Relaxed structures: amorphous W72N23Ni5

A learned potential made each cell by melting and quenching, and DFT then relaxed it at 0 K.

A cell of the glass, with its volume free (N22Ni5W70), relaxed in r2SCAN:
97
Lattice="11.0409 0 0 0 11.0409 0 0 0 11.0409" pbc="T T T"
N 2.431 2.778 0.063
W 2.903 10.619 0.112
W 8.616 0.723 0.204
W 9.602 6.928 0.443
W 6.585 2.506 0.522
N 9.593 4.787 0.536
N 1.108 0.283 0.596
W 1.561 7.495 0.575
N 1.909 5.545 0.92
W 6.389 6.971 0.852
W 8.342 9.237 1.033
Ni 3.713 1.839 1.418
W 7.85 4.829 1.512
W 4.11 8.627 1.576
W 9.91 2.984 1.677
W 1.835 3.689 1.739
W 5.112 4.255 1.737
W 5.773 10.917 1.687
W 10.642 0.249 1.958
W 10.678 8.663 2.259
W 3.138 6.116 2.539
N 0.063 4.199 2.819
Ni 6.373 8.709 2.765
N 2.256 1.924 3.043
W 8.51 7.128 3.023
N 1.185 10.251 2.97
W 5.937 6.292 3.244
N 7.081 0.553 3.336
W 5.641 1.936 3.27
W 3.199 11.03 3.3
W 1.883 8.41 3.52
W 8.371 10.054 3.528
W 0.578 5.993 3.679
W 8.75 1.727 3.752
N 5.235 4.106 3.843
Ni 9.411 4.517 3.785
W 0.562 2.553 3.918
W 3.272 3.528 3.91
W 7.11 3.767 4.402
W 4.255 8.248 4.405
N 4.252 1.354 4.58
W 5.7 10.574 4.585
W 0.05 10.683 4.595
W 10.092 8.279 5.038
N 10.251 1.557 5.104
W 7.009 8.228 5.182
N 2.021 0.353 5.309
W 5.04 5.727 5.463
W 7.925 5.83 5.597
W 2.318 6.518 5.66
N 7.658 2.298 5.775
N 3.353 4.695 5.772
W 10.545 5.806 6.034
N 5.28 9.178 5.956
W 1.62 3.744 6.083
W 9.524 3.196 6.177
W 8.552 10.603 6.279
W 3.36 1.47 6.445
W 2.252 9.778 6.45
W 6.159 1.179 6.728
W 0.581 1.351 6.663
N 5.031 2.899 6.949
N 10.64 7.755 7.013
N 1.052 5.338 7.157
W 4.262 7.921 7.186
W 6.971 3.717 7.251
N 2.201 7.756 7.28
W 8.628 7.861 7.306
W 10.873 9.759 7.5
W 6.464 9.522 7.612
W 6.263 6.393 7.701
W 4.12 4.645 7.791
N 8.868 3.099 8.153
W 11.034 3.869 8.338
W 8.786 5.348 8.461
W 4.016 10.893 8.548
W 9.937 1.23 8.724
W 2.036 6.088 8.671
Ni 1.5 0.287 8.786
N 4.841 9.11 8.911
W 7.065 0.862 9.03
W 5.026 2.55 8.995
W 2.348 2.78 9.03
W 10.674 7.341 9.129
W 2.07 8.775 9.101
W 8.776 9.821 9.22
W 7.623 7.417 9.716
W 4.564 7.185 9.844
W 6.158 4.773 10.048
W 8.828 3.325 10.233
W 6.2 9.623 10.446
W 11.034 9.919 10.561
Ni 4.939 0.813 10.657
W 0.399 1.916 10.739
W 3.491 4.76 10.694
W 0.324 5.039 10.651
N 3.139 8.544 10.84

A cell of the glass, with its volume free (N24Ni5W74), relaxed in r2SCAN:
103
Lattice="11.2634 0 0 0 11.2634 0 0 0 11.2634" pbc="T T T"
W 8.982 9.109 0
W 3.045 8.715 0.203
W 7.408 2.198 0.304
N 9.254 5.115 0.335
W 5.144 0.465 0.428
Ni 2.585 11.167 0.44
W 6.944 4.946 0.547
W 4.624 6.358 0.701
N 4.76 9.739 0.662
W 0.302 5.281 1.102
W 2.723 4.272 1.199
W 9.708 3.395 1.311
W 0.729 1.333 1.351
W 5.144 3.249 1.361
W 0.01 7.839 1.391
W 7.545 10.679 1.543
W 7.124 7.773 1.977
N 9.336 8.33 1.985
W 9.112 6.081 2.145
W 10.274 10.396 2.211
W 3.283 1.334 2.472
W 2.56 6.81 2.486
W 4.583 8.802 2.491
W 1.841 9.735 2.506
N 1.428 5.017 2.736
W 6.244 1.135 2.845
W 9.011 1.533 2.79
N 3.644 3.256 2.869
W 7.251 3.824 2.944
N 6.727 9.536 3.049
N 0.964 7.996 3.164
W 5.484 5.861 3.252
W 0.477 3.28 3.405
N 10.162 0.225 3.913
W 0.971 0.432 4.033
W 10.139 8.3 3.995
N 4.621 0.845 4.081
W 9.395 4.116 4.25
W 2.913 4.645 4.22
N 9.802 6.188 4.199
W 8.375 10.574 4.442
W 5.004 2.926 4.475
W 7.769 6.634 4.487
W 3.497 10.421 4.658
W 6 8.807 4.829
Ni 7.671 2.188 4.895
W 3.679 7.231 5.029
N 8.31 8.619 5.072
N 1.137 4.382 5.191
N 5.74 6.639 5.174
W 1.117 8.814 5.201
Ni 6.027 0.262 5.316
W 10.243 1.637 5.348
N 2.367 0.804 5.489
W 0.09 5.97 5.51
W 6.802 4.593 5.785
W 1.449 2.584 5.941
N 1.715 7.094 5.903
N 3.523 5.455 6.048
W 9.786 9.315 6.503
W 3.912 1.125 6.76
N 10.144 5.283 6.837
W 8.415 0.533 6.851
W 6.419 2.202 7.01
W 8.965 3.474 6.977
W 4.326 3.942 7.027
N 5.973 8.778 6.994
W 3.917 9.177 7.012
N 0.485 9.327 7.041
W 1.333 11.171 7.043
W 5.684 6.71 7.298
W 2.484 6.166 7.641
N 9.194 7.789 7.573
W 8.423 5.946 7.848
W 5.987 10.724 7.8
N 8.086 10.235 8.056
W 10.735 2.031 8.183
W 2.341 2.851 8.382
W 0.127 4.819 8.436
W 7.444 8.366 8.628
N 0.785 6.853 8.727
W 1.559 8.914 8.747
W 6.71 4.152 8.801
Ni 8.135 1.89 9.031
W 9.949 10.699 8.958
W 3.383 11.234 9.058
W 10.313 7.87 9.245
W 4.061 7.37 9.326
N 3.512 9.264 9.262
W 5.224 2.056 9.372
N 5.378 11.258 9.662
W 0.981 0.683 9.778
Ni 6.16 6.293 9.779
W 9.257 3.894 9.904
W 3.921 4.625 9.936
W 7.408 10.973 10.066
W 1.784 6.365 10.533
W 8.544 6.621 10.514
W 0.56 3.295 10.653
W 3.077 2.189 10.933
W 6.073 8.507 11.1
W 0.49 9.799 11.066
W 9.75 0.868 11.19

A cell of the glass, with its volume free (N22Ni5W70), relaxed in r2SCAN:
97
Lattice="11.0941 0 0 0 11.0941 0 0 0 11.0941" pbc="T T T"
N 6.208 4.218 0.13
W 9.667 2.123 0.46
W 3.033 1.835 0.665
W 7.273 8.868 0.823
W 4.514 4.116 1.044
N 5.934 7.353 1.004
W 1.905 8.096 0.962
W 10.248 8.904 1.016
W 0.875 10.865 1.262
N 2.942 10.924 1.363
W 7.376 0.804 1.623
W 8.689 6.632 1.631
W 4.929 10.507 1.66
W 7.627 3.852 1.785
W 10.332 4.518 1.824
N 8.634 10.165 1.752
N 10.536 0.954 1.973
W 4.249 6.959 2.042
W 0.998 2.411 2.081
W 1.798 5.345 2.051
W 5.212 2.093 2.488
N 3.675 5.092 2.83
N 7.302 5.66 2.79
N 2.942 8.26 2.824
N 7.814 8.051 3.049
W 11.005 6.913 3.053
W 2.893 0.58 3.272
W 9.735 2.205 3.313
W 7.139 9.845 3.414
W 9.947 10.453 3.359
W 5.531 4.806 3.587
W 1.414 9.294 3.586
W 2.904 3.32 3.68
W 4.465 9.069 3.851
W 8.779 5.041 4.035
W 7.406 2.571 4.137
W 0.334 4.103 4.289
W 6.48 7.158 4.296
N 10.704 8.703 4.311
W 5.5 0.561 4.579
N 10.6 5.96 4.79
W 8.821 8.386 5.018
W 0.593 0.971 5.06
N 1.656 3.046 5.38
W 8.669 0.184 5.462
W 5.194 3.046 5.486
Ni 9.498 2.771 5.782
W 3.096 10.142 5.783
W 3.05 1.646 5.934
W 4.443 5.68 5.946
W 7.405 4.621 6.143
Ni 4.693 8.015 6.065
W 0.153 9.485 6.182
W 6.441 9.845 6.239
N 2.541 5.768 6.365
Ni 7.281 2.045 6.491
W 9.922 5.682 6.603
W 2.204 7.762 6.748
W 6.992 7.195 6.985
W 0.779 2.747 7.222
N 4.289 2.812 7.303
N 5.826 5.341 7.358
W 5.054 0.73 7.526
W 10.279 0.58 7.609
N 10.986 4.431 7.618
W 9.029 9.175 7.653
W 1.946 11.086 7.868
W 9.093 3.106 8.232
W 6.147 3.398 8.219
W 1.638 5.431 8.179
W 4.234 9.366 8.191
W 7.676 0.525 8.33
Ni 10.846 7.372 8.265
Ni 8.464 5.859 8.487
W 2.952 2.899 8.738
W 4.749 6.602 8.654
N 3.512 4.953 8.783
W 6.764 8.866 9.04
N 5.846 1.573 9.253
N 7.676 4.224 9.282
W 2.134 7.966 9.276
N 2.61 1.174 9.736
W 0.126 9.553 9.697
W 0.539 1.321 9.825
N 10.389 3.116 9.895
W 8.919 7.656 10.073
W 8.986 10.781 10.378
W 5.957 10.981 10.394
W 2.894 10.368 10.465
W 7.173 2.443 10.629
W 9.259 4.743 10.563
W 3.08 5.827 10.647
W 6.452 6.146 10.617
N 3.035 3.65 10.753
W 0.986 3.894 10.814
W 4.638 8.347 10.809
W 0.176 6.55 10.937

A cell of the glass, with its volume free (N24Ni5W74), relaxed in r2SCAN:
103
Lattice="11.3 0 0 0 11.3 0 0 0 11.3" pbc="T T T"
W 2.35 9.486 0.046
W 9.749 7.4 0.135
W 1.281 1.197 0.248
W 5.449 3.926 0.293
W 9.269 0.517 0.356
N 10.295 5.218 0.405
W 5.065 9.1 0.406
W 10.571 3.056 0.462
W 6.729 1.471 0.555
W 3.997 6.798 0.625
W 8.237 4.636 0.679
W 7.775 9.511 0.81
N 2.78 0.018 0.953
N 2.049 4.693 0.992
W 1.066 7.678 1.665
W 3.792 1.714 1.832
N 10.399 7.429 2.072
W 10.127 9.727 2.112
Ni 8.734 2.724 2.24
W 1.343 3.203 2.214
W 3.685 4.723 2.289
W 10.774 5.323 2.394
N 2.775 6.703 2.393
W 8.405 7.023 2.424
W 5.671 10.745 2.408
W 6.24 5.366 2.523
W 1.693 10.788 2.518
W 10.717 0.969 2.618
W 5.923 7.982 2.592
W 8.073 0.411 2.785
W 3.417 8.569 3.122
N 0.581 9.168 3.118
W 5.956 2.642 3.189
Ni 8.489 4.679 3.598
W 10.661 3.209 3.946
W 8.047 9.37 3.976
W 1.65 6.066 4.083
W 10.634 7.783 4.075
W 3.947 0.211 4.222
W 3.182 2.996 4.158
Ni 1.298 1.48 4.354
N 1.997 10.977 4.547
Ni 8.303 2.309 4.636
N 2.586 7.856 4.761
W 0.071 10.327 4.834
W 6.56 0.301 4.939
W 4.93 5.231 4.875
W 7.523 6.927 4.923
W 5.298 9.016 5.041
W 10.153 5.601 5.388
N 5.356 7.053 5.483
W 9.155 0.015 5.708
W 7.185 4.369 5.812
W 5.037 2.382 5.914
N 11.016 3.587 5.871
N 3.676 4.022 5.899
N 1.087 5.726 5.96
W 1.285 7.949 6.239
N 9.145 1.902 6.304
W 2.458 0.31 6.447
W 9.824 8.537 6.449
W 1.697 3.647 6.467
W 11.292 1.604 6.748
W 7.329 9.488 6.878
N 2.152 9.622 6.908
W 5.035 11.003 7.02
W 7.398 1.604 7.347
W 9.52 3.743 7.322
W 6.052 6.635 7.315
N 3.901 1.503 7.376
N 6.152 3.278 7.406
W 8.643 6.357 7.472
W 0.403 10.265 7.805
W 0.485 5.779 7.862
N 4.231 7.036 8.21
N 10.309 2.237 8.432
W 9.086 10.636 8.463
W 3.068 9.93 8.713
W 2.284 1.657 8.829
W 7.036 4.412 8.817
Ni 2.571 4.557 8.787
W 4.702 2.75 8.906
W 5.367 8.634 8.861
W 10.898 7.892 8.97
N 4.924 10.659 9.125
W 2.477 7.259 9.179
W 0.368 3.47 9.265
W 8.228 8.288 9.269
W 6.762 0.103 9.396
N 1.265 9.085 9.467
W 10.984 0.795 9.62
W 4.745 5.608 9.584
W 9.64 5.366 9.683
W 8.748 2.474 9.826
N 5.571 1.611 10.205
N 6.648 8.729 10.513
W 3.938 0.477 10.681
N 7.21 3.314 10.837
W 10.944 9.744 10.849
W 2.907 3.416 11.013
W 0.869 5.634 10.961
W 6.698 6.709 11.124
N 2.15 7.312 11.205

A cell of the glass, with its volume free (N22Ni5W70), relaxed in r2SCAN:
97
Lattice="11.0165 0 0 0 11.0165 0 0 0 11.0165" pbc="T T T"
N 5.26 0.956 0.014
W 3.51 9.327 0.102
W 0.068 6.207 0.214
W 1.249 2.991 0.251
Ni 9.84 1.647 0.441
W 7.665 3.303 0.387
N 5.717 3.787 0.524
N 1.767 5.067 0.45
W 7.211 0.47 0.62
W 3.756 4.272 0.631
W 6.119 8.978 1.341
W 9.973 4.029 1.39
W 6.102 5.785 1.425
W 1.211 8.494 1.352
N 8.112 9.872 1.407
Ni 8.101 7.297 1.497
W 3.835 7.098 1.615
N 9.55 6.084 1.659
W 1.915 0.011 1.925
W 10.005 10.621 1.916
W 4.733 0.411 1.969
N 6.529 1.225 2.449
W 3.087 2.507 2.525
W 1.475 4.879 2.495
W 0.366 2.182 2.692
W 5.882 3.247 2.706
W 8.429 2.048 2.763
W 10.358 7.454 2.858
W 8.167 5.054 3.01
W 3.717 9.229 3.213
N 0.323 0.201 3.327
W 8.23 9.135 3.394
W 3.914 5.107 3.455
Ni 2.067 7.207 3.458
W 6.06 7.494 3.471
N 8.665 0.152 3.801
N 0.387 5.983 3.861
W 6.418 0.19 4.301
W 10.357 4.145 4.277
W 0.958 9.553 4.25
W 3.243 0.534 4.373
N 10.025 8.549 4.726
W 10.231 1.262 4.814
N 2.569 8.47 4.838
W 6.217 5.197 4.856
W 4.867 2.37 5.023
W 1.934 3.02 5.087
W 7.563 2.984 5.131
W 8.354 7.078 5.055
W 1.738 5.642 5.401
W 4.151 7.389 5.46
N 9.53 3.002 5.765
Ni 3.834 4.55 5.765
W 8.812 10.216 5.78
W 6.437 8.871 5.938
W 1.509 0.141 6.383
N 0.43 4.571 6.377
N 0.782 7.055 6.469
W 4.438 10.473 6.487
N 7.34 4.541 6.645
W 10.277 8.231 6.844
N 1.815 2.187 6.867
W 6.588 0.956 7.032
W 9.576 4.706 6.963
N 8.854 6.669 6.998
N 10.818 0.87 7.064
W 2.168 8.377 7.092
W 9.114 1.802 7.316
W 5.463 3.836 7.367
W 6.722 6.387 7.445
W 3.695 1.775 7.53
W 3.734 5.979 7.711
N 6.742 8.326 8.012
W 0.958 5.84 8.168
W 10.517 10.307 8.327
W 4.714 8.288 8.415
W 7.98 9.887 8.466
W 0.852 1.855 8.606
W 7.701 3.887 8.663
W 2.571 10.513 8.783
W 9.378 6.733 8.974
N 1.084 3.842 9.133
W 3.062 3.848 9.083
N 2.762 8.506 9.219
W 5.423 10.936 9.251
W 8.283 1.28 9.578
W 10.13 3.923 9.62
W 0.725 8.27 9.583
W 5.562 2.587 9.741
W 5.514 5.407 9.819
W 6.986 7.63 10.052
W 2.771 6.625 10.32
N 5.459 9.134 10.326
W 3.256 1.309 10.632
W 9.232 9.191 10.739
W 0.659 10.93 10.718
Ni 8.292 5.569 10.828

A cell of the glass, with its volume free (N24Ni5W74), relaxed in r2SCAN:
103
Lattice="11.273 0 0 0 11.273 0 0 0 11.273" pbc="T T T"
N 5.672 1.192 0.049
N 1.75 7.446 0.024
W 3.597 6.45 0.057
N 8.407 1.962 0.461
W 4.004 1.854 0.845
N 0.704 5.079 0.777
W 1.518 0.705 1.205
W 6.503 5.478 1.186
W 8.777 6.9 1.251
W 0.369 3.139 1.493
W 5.387 8.412 1.486
W 8.782 3.778 1.585
W 6.936 1 1.714
N 4.725 6.298 1.659
N 5.973 10.426 1.737
W 9.737 0.99 1.759
N 9.445 8.747 1.797
W 2.516 4.777 1.853
W 1.629 7.789 2.02
N 3.5 8.531 2.128
W 10.969 9.987 2.171
N 3.843 3.228 2.277
W 10.951 5.749 2.423
W 7.879 9.852 2.456
W 2.599 10.303 2.689
W 5.747 3.142 3.043
N 10.541 2.265 3.113
W 3.155 1.68 3.42
W 8.196 5.459 3.538
W 5.121 5.694 3.526
N 0.205 7.485 3.468
N 7.488 0.217 3.707
N 3.17 5.285 3.689
W 0.664 0.868 3.835
W 9.466 8.097 3.85
W 5.329 10.975 3.77
W 8.347 2.256 3.968
W 6.463 8.084 3.951
W 3.84 8.465 4.162
W 11.03 3.811 4.265
W 1.518 6.201 4.441
W 9.642 11.031 4.477
W 0.802 9.182 4.627
N 6.509 2.385 4.803
N 6.652 6.188 4.778
N 1.487 4.243 5.196
W 3.056 11.038 5.401
W 6.886 4.228 5.46
W 3.609 4.36 5.499
W 7.373 10.08 5.462
N 9.039 1.439 5.632
W 4.778 1.897 5.843
W 1.706 2.29 5.819
W 9.958 5.95 5.82
N 5.509 11.063 5.933
N 3.407 9.168 6.111
W 7.781 7.416 6.174
W 5.28 6.27 6.35
W 9.877 9.033 6.323
W 9.689 3.225 6.364
W 2.865 7.255 6.508
W 0.468 11.218 6.559
W 5.354 8.956 6.787
Ni 0.377 7.403 6.923
W 1.253 4.912 7.093
W 9.174 0.365 7.307
Ni 5.404 3.927 7.522
N 6.06 2.161 7.555
W 7.941 5.104 7.683
W 2.151 9.57 7.669
Ni 2.641 0.816 7.819
W 6.456 0.134 7.863
W 3.019 3.238 8.105
W 0.221 2.456 8.157
Ni 6.524 7.171 8.307
W 7.813 9.342 8.5
W 7.707 2.74 8.596
W 3.702 5.669 8.557
W 9.267 7.252 8.616
W 10.512 4.965 8.723
W 10.837 9.219 8.75
N 9.517 1.692 8.884
W 1.649 7.295 9.165
N 5.029 11.172 9.16
W 4.969 1.986 9.345
W 4.55 8.162 9.439
N 2.659 9.037 9.599
W 10.9 0.268 9.734
W 6.023 5.152 9.708
W 3.35 10.82 10.091
W 2.089 2.046 10.228
W 1.41 4.581 10.179
W 8.301 0.511 10.287
W 8.573 5.086 10.488
N 1.393 0.048 10.566
W 10.127 2.796 10.611
Ni 3.868 3.961 10.719
W 6.973 7.686 10.692
W 6.06 10.363 10.858
W 10.949 6.838 11.001
W 0.975 9.359 11.145
W 9.326 9.471 11.061
W 6.61 3.076 11.243
